Relaxed structures from a DFT study of these cases:
- tricarbonyl(trimethylenemethane)ruthenium adsorbed on a full inhibitor layer of butanoic acid (bound by nPrCOOH + OH* → C4H7O2* + H2O; 3.4 per nm²) on amorphous SiO2 with 4.1 OH per nm²
- the reaction O-H* + Ru(tmm)(CO)3 → O-Ru(CO)3(tmm·H)* (Ru(tmm)(CO)3 = tricarbonyl(trimethylenemethane)ruthenium) at a full inhibitor layer of butanoic acid (bound by nPrCOOH + OH* → C4H7O2* + H2O; 3.4 per nm²) on amorphous SiO2 with 4.1 OH per nm²
- the reaction Ru(tmm)(CO)3 → Ru(tmm)(CO)2* + CO (Ru(tmm)(CO)3 = tricarbonyl(trimethylenemethane)ruthenium) at a full inhibitor layer of butanoic acid (bound by nPrCOOH + OH* → C4H7O2* + H2O; 3.4 per nm²) on amorphous SiO2 with 4.1 OH per nm²
- the reaction [C4H7O2]* + Ru(tmm)(CO)3 → [C4H7O2]Ru(tmm)(CO)2* + CO (Ru(tmm)(CO)3 = tricarbonyl(trimethylenemethane)ruthenium) at a full inhibitor layer of butanoic acid (bound by nPrCOOH + OH* → C4H7O2* + H2O; 3.4 per nm²) on amorphous SiO2 with 4.1 OH per nm²
- tricarbonyl(trimethylenemethane)ruthenium adsorbed on a full inhibitor layer of butanoic acid (bound by nPrCOOH + OH* → C4H7O2* + H2O; 3.4 per nm²), less one molecule per cell, on amorphous SiO2 with 4.1 OH per nm²
- the reaction O-H* + Ru(tmm)(CO)3 → O-Ru(CO)3(tmm·H)* (Ru(tmm)(CO)3 = tricarbonyl(trimethylenemethane)ruthenium) at a full inhibitor layer of butanoic acid (bound by nPrCOOH + OH* → C4H7O2* + H2O; 3.4 per nm²), less one molecule per cell, on amorphous SiO2 with 4.1 OH per nm²
- the reaction Ru(tmm)(CO)3 → Ru(tmm)(CO)2* + CO (Ru(tmm)(CO)3 = tricarbonyl(trimethylenemethane)ruthenium) at a full inhibitor layer of butanoic acid (bound by nPrCOOH + OH* → C4H7O2* + H2O; 3.4 per nm²), less one molecule per cell, on amorphous SiO2 with 4.1 OH per nm²
- the reaction [C4H7O2]* + Ru(tmm)(CO)3 → [C4H7O2]Ru(tmm)(CO)2* + CO (Ru(tmm)(CO)3 = tricarbonyl(trimethylenemethane)ruthenium) at a full inhibitor layer of butanoic acid (bound by nPrCOOH + OH* → C4H7O2* + H2O; 3.4 per nm²), less one molecule per cell, on amorphous SiO2 with 4.1 OH per nm²

They can include metastable forms and reference structures, such as a clean host or a free molecule. Learned potentials proposed many of the starting structures, and made any amorphous part.

A slab (C23H42O67RuSi29), relaxed in r2SCAN+rVV10 with the first 34 atoms held:
162
Lattice="12.0481 0 0 -0.1842 12.0409 0 0 0 30" pbc="T T F"
H 6.495 8.504 6
H 1.397 2.37 6.221
H 5.891 4.253 6.189
H 11.44 11.547 6.235
O 0.269 11.591 6.618
O 0.771 2.226 6.933
O 8.161 3.645 7.092
H 10.633 4.226 7.212
Si 6.606 3.958 7.436
Si 6.571 8.685 7.449
Si 0.771 0.764 7.654
O 7.192 10.182 7.744
H 2.94 4.14 7.884
Si 9.444 3.98 8.027
O 5.941 2.668 8.148
O 7.549 7.546 8.092
O 5.076 8.57 8.086
O 2.237 0.405 8.21
O 6.488 5.182 8.481
O 9.145 0.083 8.704
O 11.695 0.874 8.784
O 9.067 5.368 8.81
O 3.884 10.753 8.875
O 9.703 2.679 8.951
Si 7.654 6.183 8.968
Si 7.948 10.878 9.001
Si 3.326 0.06 9.346
Si 10.2 1.178 9.301
Si 4.285 9.267 9.312
O 8.806 9.659 9.647
O 2.968 8.441 9.835
O 6.863 11.426 10.101
O 5.329 9.28 10.562
O 2.308 11.819 10.685
Si 3.013 4.294 9.33
O 3.024 5.891 9.459
O 4.472 1.161 9.657
Si 5.36 2.512 9.662
O 4.379 3.741 9.99
O 1.799 3.602 10.156
O 7.303 6.46 10.513
Si 2.859 7.021 10.568
O 6.53 2.615 10.791
O 10.326 1.107 10.906
Si 9.191 9.479 11.218
O 1.408 6.787 11.263
O 10.665 10.024 11.501
O 11.721 3.279 11.552
O 4.134 7.031 11.584
Si 1.292 3.31 11.669
O 9.018 7.962 11.731
Si 7.102 11.487 11.713
O 9.018 3.179 11.794
Si 10.437 2.375 11.918
Si 7.683 7.069 11.949
Si 4.985 8.39 11.922
Si 7.581 2.441 12.01
Si 1.986 0.285 12.13
O 7.937 0.866 12.083
O 8.15 10.343 12.092
O 1.956 1.923 12.22
O 0.288 11.839 12.298
O 6.419 7.931 12.523
O 1.684 4.576 12.645
Si 1.159 6.119 12.72
O 5.86 11.314 12.743
Si 11.396 10.646 12.803
O 4.015 9.239 12.893
O 8.056 5.894 12.983
O 2.737 11.583 13.222
O 11.675 6.128 13.293
O 0.219 9.395 13.347
O 10.716 1.85 13.415
O 7.015 2.805 13.49
O 1.891 7.182 13.718
O 10.292 11.285 13.834
Si 3.345 10.271 13.955
Si 1.118 8.494 14.343
Si 10.208 0.729 14.449
Si 5.893 11.352 14.383
Si 8.477 5.705 14.522
O 8.965 4.191 14.787
Si 11.281 6.491 14.834
O 6.165 0.813 14.929
O 8.704 1.117 14.868
Si 7.307 1.953 14.862
O 2.283 9.46 14.882
O 7.209 10.494 14.872
O 4.515 10.757 14.942
O 9.691 6.712 14.952
H 2.659 1.863 15.168
O 0.7 11.944 15.221
O 7.106 6.186 15.328
H 4.608 6.662 15.393
O 0.025 7.819 15.355
H 9.559 4.055 15.573
H 9.311 9.101 15.571
O 11.798 5.238 15.75
O 11.032 0.905 15.873
C 0.291 0.587 16.02
C 7.388 9.838 16.056
C 2.943 2.179 16.174
H 4.032 2.221 16.213
O 7.054 2.798 16.238
H 4.33 5.135 16.218
H 2.563 3.194 16.331
H 7.602 3.581 16.406
C 4.462 6.211 16.378
C 8.836 9.647 16.392
H 9.304 10.639 16.377
H 2.332 6.585 16.466
C 6.973 5.945 16.651
O 6.464 9.485 16.738
C 11.423 4.654 16.916
H 2.797 0.215 17.046
O 10.463 3.919 16.953
C 3.231 6.802 17.047
H 3.324 7.886 17.142
C 2.406 1.22 17.229
C 5.704 6.449 17.237
H 5.444 11.792 17.235
C 0.887 1.163 17.267
O 7.855 5.363 17.253
H 0.438 2.146 17.431
H 5.843 7.529 17.368
H 8.154 0.022 17.468
H 11.175 8.594 17.485
H 8.73 7.929 17.681
C 9.047 8.974 17.739
H 1.274 4.593 17.793
H 3.093 6.387 18.049
H 0.53 0.539 18.097
C 0.277 4.966 18.061
H 0.397 6.056 18.088
C 5.567 0.177 18.225
H 2.76 1.526 18.216
H 5.602 6.005 18.228
C 10.496 9.058 18.201
H 10.805 10.101 18.315
C 7.984 0.378 18.478
Ru 6.624 2.16 18.492
H 8.395 9.452 18.473
H 4.592 0.139 18.692
C 5.094 3.213 18.744
O 4.126 3.804 18.975
C 6.706 0.184 19.076
H 8.86 0.46 19.109
H 10.627 8.568 19.167
H 11.74 3.337 19.332
C 7.829 3.383 19.269
C 11.864 4.421 19.401
H 10.874 4.819 19.629
C 5.127 9.094 19.644
O 8.513 4.02 19.939
O 6.155 9.065 20.105
C 6.507 0.975 20.272
H 1.794 4.358 20.296
C 0.806 4.774 20.503
H 0.918 5.857 20.597
H 5.531 0.953 20.744
H 7.343 1.113 20.948
H 0.472 4.39 21.467

A slab (C22H42O66RuSi29), relaxed in r2SCAN+rVV10 with the first 34 atoms held:
160
Lattice="12.0481 0 0 -0.1842 12.0409 0 0 0 30" pbc="T T F"
H 6.495 8.504 6
H 1.397 2.37 6.221
H 5.891 4.253 6.189
H 11.44 11.547 6.236
O 0.269 11.591 6.618
O 0.771 2.226 6.933
O 8.161 3.645 7.092
H 10.633 4.226 7.212
Si 6.606 3.958 7.436
Si 6.571 8.685 7.449
Si 0.771 0.764 7.654
O 7.192 10.182 7.744
H 2.94 4.14 7.884
Si 9.444 3.98 8.027
O 5.941 2.668 8.148
O 7.549 7.546 8.092
O 5.076 8.57 8.086
O 2.237 0.405 8.21
O 6.488 5.182 8.481
O 9.145 0.083 8.704
O 11.695 0.874 8.784
O 9.067 5.368 8.81
O 3.884 10.753 8.875
O 9.703 2.679 8.951
Si 7.654 6.183 8.968
Si 7.948 10.878 9.001
Si 3.326 0.06 9.346
Si 10.2 1.178 9.301
Si 4.285 9.267 9.312
O 8.806 9.659 9.647
O 2.968 8.441 9.835
O 6.863 11.426 10.101
O 5.329 9.28 10.562
O 2.308 11.819 10.685
Si 3.012 4.295 9.331
O 3.018 5.891 9.463
O 4.471 1.162 9.657
Si 5.36 2.513 9.662
O 4.38 3.743 9.989
O 1.8 3.599 10.156
O 7.305 6.459 10.514
Si 2.856 7.022 10.572
O 6.532 2.616 10.789
O 10.328 1.106 10.905
Si 9.19 9.48 11.218
O 1.408 6.787 11.273
O 10.665 10.021 11.499
O 11.725 3.278 11.553
O 4.133 7.033 11.584
Si 1.295 3.309 11.671
O 9.018 7.963 11.731
Si 7.102 11.489 11.712
O 9.022 3.179 11.79
Si 10.44 2.374 11.918
Si 4.985 8.391 11.923
Si 7.584 2.443 12.008
Si 7.684 7.069 11.95
Si 1.986 0.284 12.13
O 7.938 0.868 12.082
O 8.149 10.344 12.091
O 1.958 1.922 12.222
O 0.287 11.838 12.294
O 6.42 7.931 12.522
O 1.69 4.573 12.646
Si 1.164 6.115 12.731
O 5.856 11.321 12.737
Si 11.399 10.644 12.8
O 4.018 9.241 12.895
O 8.058 5.897 12.987
O 2.736 11.582 13.222
O 11.684 6.113 13.317
O 0.227 9.393 13.341
O 10.72 1.845 13.414
O 7.022 2.81 13.487
O 1.895 7.182 13.726
O 10.291 11.279 13.83
Si 3.347 10.272 13.958
Si 1.121 8.496 14.345
Si 10.211 0.723 14.446
Si 5.891 11.362 14.377
Si 8.482 5.7 14.525
O 8.975 4.185 14.776
O 6.164 0.825 14.919
O 8.708 1.118 14.867
Si 7.313 1.957 14.857
Si 11.285 6.493 14.854
O 2.287 9.46 14.886
O 7.209 10.516 14.869
O 4.516 10.767 14.942
O 9.694 6.708 14.959
H 2.627 1.858 15.164
O 0.69 11.912 15.201
O 7.107 6.158 15.337
H 4.646 6.706 15.434
O 0.025 7.829 15.359
H 9.361 9.167 15.543
H 9.578 4.044 15.557
O 11.813 5.268 15.803
O 11.038 0.891 15.871
C 0.291 0.547 16.014
C 7.394 9.783 16.007
H 4.368 5.12 16.136
C 2.935 2.138 16.173
H 4.026 2.178 16.188
O 7.07 2.797 16.24
H 2.562 3.147 16.375
H 7.639 3.563 16.41
C 4.49 6.181 16.379
C 8.842 9.661 16.371
H 9.257 10.675 16.396
H 2.353 6.517 16.464
O 6.476 9.317 16.626
C 7.004 5.924 16.664
O 10.468 3.882 16.92
C 11.421 4.627 16.93
H 2.81 0.147 16.983
C 3.241 6.709 17.068
C 2.422 1.144 17.208
H 3.315 7.788 17.23
H 5.623 11.744 17.2
C 0.902 1.085 17.271
O 7.925 5.397 17.258
C 5.718 6.359 17.271
H 8.297 0.109 17.517
H 0.455 2.061 17.474
H 5.845 7.422 17.502
H 11.222 8.742 17.478
H 8.828 7.893 17.595
C 9.068 8.955 17.699
H 1.249 4.511 17.851
H 3.098 6.23 18.04
H 0.562 0.432 18.084
C 0.25 4.889 18.107
C 5.683 0.122 18.187
H 2.794 1.419 18.197
H 5.613 5.829 18.219
H 0.383 5.975 18.179
C 10.496 9.126 18.197
H 8.367 9.359 18.433
H 10.723 10.184 18.361
C 8.073 0.452 18.521
Ru 6.616 2.159 18.492
H 4.694 0.021 18.613
C 5.038 3.138 18.73
O 4.049 3.69 18.973
C 6.789 0.187 19.078
H 10.645 8.606 19.145
H 8.92 0.594 19.18
H 11.638 3.222 19.288
C 7.749 3.431 19.3
C 11.793 4.297 19.412
H 10.811 4.714 19.638
O 8.403 4.085 19.984
C 6.51 0.966 20.264
H 1.7 4.13 20.342
C 0.72 4.563 20.55
H 5.522 0.89 20.704
H 0.86 5.636 20.704
H 7.314 1.147 20.968
H 0.353 4.141 21.485

A slab (C16H36O64Si29), relaxed in r2SCAN+rVV10 with the first 34 atoms held:
145
Lattice="12.0481 0 0 -0.1842 12.0409 0 0 0 30" pbc="T T F"
H 6.495 8.504 6
H 1.397 2.37 6.221
H 5.891 4.253 6.189
H 11.44 11.547 6.235
O 0.269 11.591 6.618
O 0.771 2.226 6.933
O 8.161 3.645 7.092
H 10.633 4.226 7.212
Si 6.606 3.958 7.436
Si 6.571 8.685 7.449
Si 0.771 0.764 7.654
O 7.192 10.182 7.744
H 2.94 4.14 7.884
Si 9.444 3.98 8.027
O 5.941 2.668 8.148
O 7.549 7.546 8.092
O 5.076 8.57 8.086
O 2.237 0.405 8.21
O 6.488 5.182 8.481
O 9.145 0.083 8.704
O 11.695 0.874 8.784
O 9.067 5.368 8.81
O 3.884 10.753 8.875
O 9.703 2.679 8.951
Si 7.654 6.183 8.968
Si 7.948 10.878 9.001
Si 3.326 0.06 9.346
Si 10.2 1.178 9.301
Si 4.285 9.267 9.312
O 8.806 9.659 9.647
O 2.968 8.441 9.835
O 6.863 11.426 10.101
O 5.329 9.28 10.562
O 2.308 11.819 10.685
Si 3.015 4.296 9.33
O 3.035 5.892 9.455
O 4.473 1.16 9.657
Si 5.363 2.51 9.662
O 4.375 3.735 9.993
O 1.792 3.62 10.158
O 7.317 6.456 10.522
Si 2.863 7.02 10.565
O 6.541 2.62 10.779
O 10.333 1.103 10.908
O 1.406 6.786 11.249
Si 9.196 9.476 11.211
O 10.679 10.02 11.449
O 11.719 3.271 11.566
O 4.133 7.03 11.585
Si 1.287 3.318 11.668
O 9.023 7.963 11.737
Si 7.105 11.48 11.715
O 9.026 3.164 11.813
Si 10.441 2.357 11.94
Si 4.982 8.393 11.92
Si 7.58 2.434 12.01
Si 7.684 7.075 11.96
Si 1.995 0.3 12.127
O 7.938 0.861 12.064
O 8.165 10.343 12.09
O 1.968 1.94 12.222
O 0.293 11.859 12.272
O 6.416 7.939 12.522
O 1.657 4.586 12.654
Si 1.138 6.134 12.707
Si 11.408 10.651 12.745
O 5.875 11.294 12.758
O 3.998 9.247 12.872
O 8.043 5.927 13.028
O 2.747 11.608 13.225
O 11.65 6.17 13.272
O 0.253 9.409 13.277
O 10.75 1.831 13.44
O 6.993 2.793 13.474
O 1.878 7.187 13.712
O 10.299 11.261 13.779
Si 3.352 10.284 13.941
Si 1.116 8.519 14.307
Si 10.198 0.688 14.437
Si 5.898 11.352 14.403
Si 8.507 5.679 14.545
O 9.007 4.163 14.717
O 8.693 1.096 14.809
H 3.674 2.772 14.835
Si 11.317 6.528 14.837
O 6.152 0.814 14.927
Si 7.302 1.958 14.862
O 2.278 9.478 14.858
O 7.199 10.477 14.901
O 4.521 10.732 14.941
O 9.729 6.662 15.007
H 1.211 2.739 15.107
H 2.446 4.951 15.194
O 0.7 11.948 15.221
O 0.005 7.895 15.329
H 9.661 3.986 15.439
O 7.179 6.144 15.432
H 9.257 9.164 15.44
H 4.662 3.967 15.67
O 0.019 5.376 15.737
C 3.766 3.352 15.758
O 10.942 0.651 15.92
H 4.407 6.246 15.943
H 5.177 7.819 15.86
C 1.263 3.359 16.015
C 2.527 4.206 15.987
C 0.114 0.117 16.128
C -0.052 4.077 16.055
C 7.427 9.94 16.135
O 7.078 2.775 16.219
O 10.947 3.539 16.333
C 8.886 9.661 16.338
H 9.377 10.641 16.348
H 7.659 3.486 16.515
H 2.938 0.461 16.622
H 3.936 2.648 16.573
C 4.797 7.065 16.552
H 1.271 2.645 16.842
C 7.096 5.91 16.758
H 2.84 7.971 16.804
H 2.612 4.766 16.923
O 6.545 9.737 16.926
H 1.641 10.328 17.205
O 7.925 5.23 17.328
C 5.932 6.562 17.433
C 3.692 7.666 17.41
H 10.294 8.629 17.543
C 2.899 0.095 17.649
H 8.695 7.937 17.61
C 9.233 8.888 17.602
C 0.181 11.85 17.575
H 3.657 11.625 17.846
H 4.057 8.551 17.936
C 1.53 11.201 17.851
H 11.403 11.207 17.897
H 6.35 7.403 18
H 0.228 0.74 18.138
H 5.575 5.849 18.182
H 3.336 6.95 18.156
H 2.838 0.957 18.32
C 8.957 9.652 18.892
H 9.469 10.618 18.895
H 1.522 10.831 18.88
H 7.893 9.845 19.014
H 9.306 9.089 19.759

A slab (C16H36O64Si29), relaxed in r2SCAN+rVV10 with the first 34 atoms held:
145
Lattice="12.0481 0 0 -0.1842 12.0409 0 0 0 30" pbc="T T F"
H 6.495 8.504 6
H 1.397 2.37 6.221
H 5.891 4.253 6.189
H 11.44 11.547 6.235
O 0.269 11.591 6.618
O 0.771 2.226 6.933
O 8.161 3.645 7.092
H 10.633 4.226 7.212
Si 6.606 3.958 7.436
Si 6.571 8.685 7.449
Si 0.771 0.764 7.654
O 7.192 10.182 7.744
H 2.94 4.14 7.884
Si 9.444 3.98 8.027
O 5.941 2.668 8.148
O 7.549 7.546 8.092
O 5.076 8.57 8.086
O 2.237 0.405 8.21
O 6.488 5.182 8.481
O 9.145 0.083 8.704
O 11.695 0.874 8.784
O 9.067 5.368 8.81
O 3.884 10.753 8.875
O 9.703 2.679 8.951
Si 7.654 6.183 8.968
Si 7.948 10.878 9.001
Si 3.326 0.06 9.346
Si 10.2 1.178 9.301
Si 4.285 9.267 9.312
O 8.806 9.659 9.647
O 2.968 8.441 9.835
O 6.863 11.426 10.101
O 5.329 9.28 10.562
O 2.308 11.819 10.685
Si 3.007 4.294 9.33
O 3.008 5.89 9.47
O 4.472 1.161 9.657
Si 5.361 2.513 9.662
O 4.372 3.739 9.99
O 1.785 3.605 10.147
O 7.32 6.458 10.521
Si 2.855 7.025 10.576
O 6.538 2.624 10.779
O 10.338 1.105 10.907
Si 9.195 9.479 11.211
O 1.407 6.807 11.285
O 10.678 10.024 11.448
O 11.725 3.274 11.577
O 4.135 7.031 11.585
Si 1.295 3.315 11.666
O 9.027 7.967 11.739
Si 7.105 11.482 11.714
O 9.03 3.166 11.802
Si 10.446 2.359 11.94
Si 4.985 8.392 11.921
Si 7.584 2.436 12.004
Si 7.69 7.074 11.96
Si 1.999 0.305 12.128
O 7.94 0.863 12.058
O 8.169 10.35 12.093
O 1.981 1.94 12.212
O 0.298 11.862 12.277
O 6.421 7.937 12.521
O 1.693 4.585 12.636
Si 1.163 6.122 12.735
Si 11.422 10.645 12.737
O 5.872 11.296 12.752
O 4.004 9.238 12.885
O 8.06 5.924 13.02
O 2.746 11.599 13.219
O 11.687 6.114 13.336
O 0.281 9.405 13.252
O 10.741 1.825 13.436
O 7.006 2.789 13.474
O 1.892 7.182 13.747
O 10.348 11.249 13.811
Si 3.355 10.286 13.942
Si 1.122 8.523 14.308
Si 10.217 0.683 14.444
Si 5.896 11.352 14.397
Si 8.52 5.65 14.535
O 9.026 4.138 14.694
O 8.703 1.071 14.807
O 6.164 0.813 14.922
Si 7.321 1.947 14.857
Si 11.325 6.528 14.878
O 2.269 9.498 14.867
O 7.19 10.466 14.888
O 4.517 10.744 14.943
H 1.822 2.935 15.012
O 9.733 6.637 15.018
O 1.016 0.496 15.225
O -0.012 7.926 15.319
H 9.729 3.962 15.375
H 2.458 4.535 15.371
O 7.181 6.092 15.412
H 9.174 8.966 15.415
H 4.27 2.848 15.501
H 4.887 7.319 15.629
C 2.252 3.553 15.805
O 10.945 0.657 15.935
O 0.019 5.461 15.889
H 4.431 5.648 15.902
C 0.213 0.44 16.128
C 7.388 9.841 16.084
O 7.093 2.768 16.213
H 9.379 10.481 16.24
C 3.536 2.913 16.304
O 10.945 3.57 16.336
C 8.84 9.529 16.291
C 11.97 4.217 16.376
C 4.635 6.596 16.408
H 7.687 3.466 16.511
H 2.523 7.088 16.533
H 3.359 1.895 16.659
C 7.063 5.848 16.733
O 6.491 9.579 16.84
C 1.216 3.724 16.93
H 1.278 10.252 16.939
H 3.986 3.486 17.118
C 3.405 7.065 17.174
O 7.911 5.224 17.336
C 5.826 6.423 17.346
H 11.605 10.112 17.254
H 1.031 2.778 17.438
C 0.546 0.055 17.538
H 10.164 8.411 17.534
H 3.558 8.069 17.577
C 9.145 8.806 17.593
C 0.483 10.565 17.618
H 1.59 4.449 17.658
H 8.491 7.937 17.696
H 1.507 0.501 17.803
H 6.112 7.402 17.75
H 3.185 6.398 18.013
H 11.823 0.417 18.22
H 5.58 5.789 18.201
H 9.66 10.581 18.724
C 9.005 9.709 18.812
H 7.981 10.069 18.913
C 0.782 10.082 19.028
H 0.858 8.994 19.053
H 1.73 10.489 19.387
H 9.272 9.181 19.729
H -0.001 10.381 19.727

A slab (C23H42O67RuSi29), relaxed in r2SCAN+rVV10 with the first 34 atoms held:
162
Lattice="12.0481 0 0 -0.1842 12.0409 0 0 0 30" pbc="T T F"
H 6.495 8.504 6
H 1.397 2.37 6.221
H 5.891 4.253 6.189
H 11.44 11.547 6.236
O 0.269 11.591 6.618
O 0.771 2.226 6.933
O 8.161 3.645 7.092
H 10.633 4.226 7.212
Si 6.606 3.958 7.436
Si 6.571 8.685 7.449
Si 0.771 0.764 7.654
O 7.192 10.182 7.744
H 2.94 4.14 7.884
Si 9.444 3.98 8.027
O 5.941 2.668 8.148
O 7.549 7.546 8.092
O 5.076 8.57 8.086
O 2.237 0.405 8.21
O 6.488 5.182 8.481
O 9.145 0.083 8.704
O 11.695 0.874 8.784
O 9.067 5.368 8.81
O 3.884 10.753 8.875
O 9.703 2.679 8.951
Si 7.654 6.183 8.968
Si 7.948 10.878 9.001
Si 3.326 0.06 9.346
Si 10.2 1.178 9.301
Si 4.285 9.267 9.312
O 8.806 9.659 9.647
O 2.968 8.441 9.835
O 6.863 11.426 10.101
O 5.329 9.28 10.562
O 2.308 11.819 10.685
Si 3.014 4.296 9.331
O 3.035 5.893 9.456
O 4.473 1.16 9.657
Si 5.362 2.51 9.66
O 4.375 3.735 9.993
O 1.795 3.618 10.162
O 7.314 6.459 10.52
Si 2.864 7.02 10.567
O 6.546 2.622 10.766
O 10.331 1.099 10.908
Si 9.201 9.48 11.211
O 1.409 6.786 11.251
O 10.685 10.016 11.459
O 11.72 3.266 11.562
O 4.135 7.032 11.585
Si 1.288 3.315 11.672
O 9.024 7.966 11.735
Si 7.105 11.479 11.714
O 9.029 3.163 11.807
Si 10.443 2.354 11.939
Si 4.981 8.396 11.922
Si 7.58 2.437 11.999
Si 7.684 7.082 11.955
Si 1.996 0.295 12.131
O 7.931 0.863 12.065
O 8.169 10.347 12.089
O 1.969 1.935 12.224
O 0.295 11.854 12.285
O 6.418 7.943 12.523
O 1.652 4.584 12.657
Si 1.135 6.134 12.708
Si 11.407 10.648 12.76
O 5.874 11.284 12.753
O 4 9.247 12.878
O 8.046 5.93 13.019
O 2.74 11.599 13.235
O 11.642 6.18 13.262
O 0.245 9.407 13.305
O 10.75 1.831 13.439
O 6.983 2.808 13.455
O 1.875 7.183 13.716
O 10.286 11.265 13.779
Si 3.351 10.277 13.954
Si 1.116 8.511 14.325
Si 10.188 0.691 14.437
Si 5.897 11.353 14.397
Si 8.517 5.656 14.525
O 9.001 4.138 14.692
O 8.682 1.114 14.792
Si 7.289 1.962 14.835
Si 11.323 6.51 14.838
O 6.131 0.829 14.89
O 2.288 9.46 14.873
O 7.207 10.513 14.913
O 4.524 10.735 14.948
H 3.585 2.493 15.027
O 9.731 6.631 15.019
H 1.113 2.605 15.238
H 2.465 4.744 15.23
O 0.008 7.872 15.343
O 0.649 11.834 15.285
H 9.672 3.971 15.409
O 7.167 6.091 15.413
H 9.383 9.334 15.453
O 0.048 5.328 15.682
H 5.045 7.562 15.781
O 10.923 0.669 15.919
C 3.678 3.109 15.926
H 4.615 3.662 15.851
H 4.376 5.945 15.922
C 1.179 3.272 16.112
C 2.487 4.045 16.069
C 11.956 4.06 16.075
C 7.425 9.802 16.056
C 0.051 0.055 16.169
O 7.056 2.791 16.192
O 10.873 3.58 16.347
C 8.889 9.701 16.358
H 7.717 3.415 16.509
C 4.708 6.812 16.498
H 9.238 10.733 16.484
C 7.079 5.87 16.72
H 2.676 7.541 16.728
O 6.532 9.325 16.704
H 2.881 0.149 16.754
H 3.77 2.433 16.779
H 1.125 2.61 16.98
H 2.577 4.653 16.974
O 7.986 5.254 17.279
C 3.566 7.373 17.333
H 1.362 10.121 17.294
C 5.872 6.412 17.395
H 8.788 7.873 17.493
H 10.323 8.697 17.568
C 9.242 8.864 17.579
C 0.049 11.782 17.623
H 3.853 8.329 17.778
C 2.595 11.818 17.774
C 6.987 0.283 17.92
C 1.319 11.003 17.938
H 11.2 11.238 17.936
H 6.223 7.29 17.953
H 3.477 11.212 17.988
H 5.575 5.672 18.144
H 3.289 6.693 18.144
H 0.176 0.688 18.174
H 2.788 0.632 18.457
O 6.396 0.706 18.781
O 9.663 1.86 18.752
O 11.427 5.943 18.788
C 9.289 2.946 18.852
C 10.38 5.486 18.948
C 8.833 9.506 18.899
H 7.748 9.586 18.98
H 9.245 10.515 18.993
H 1.244 10.636 18.965
Ru 8.717 4.68 19.306
H 9.194 8.916 19.742
H 5.908 4.421 19.93
H 6.875 6.735 20.151
C 6.826 4.044 20.365
H 6.816 3 20.65
C 7.758 6.28 20.583
C 7.676 4.943 21.071
H 8.457 6.958 21.054
C 8.958 4.378 21.42
H 8.997 3.339 21.725
H 9.694 5.023 21.883
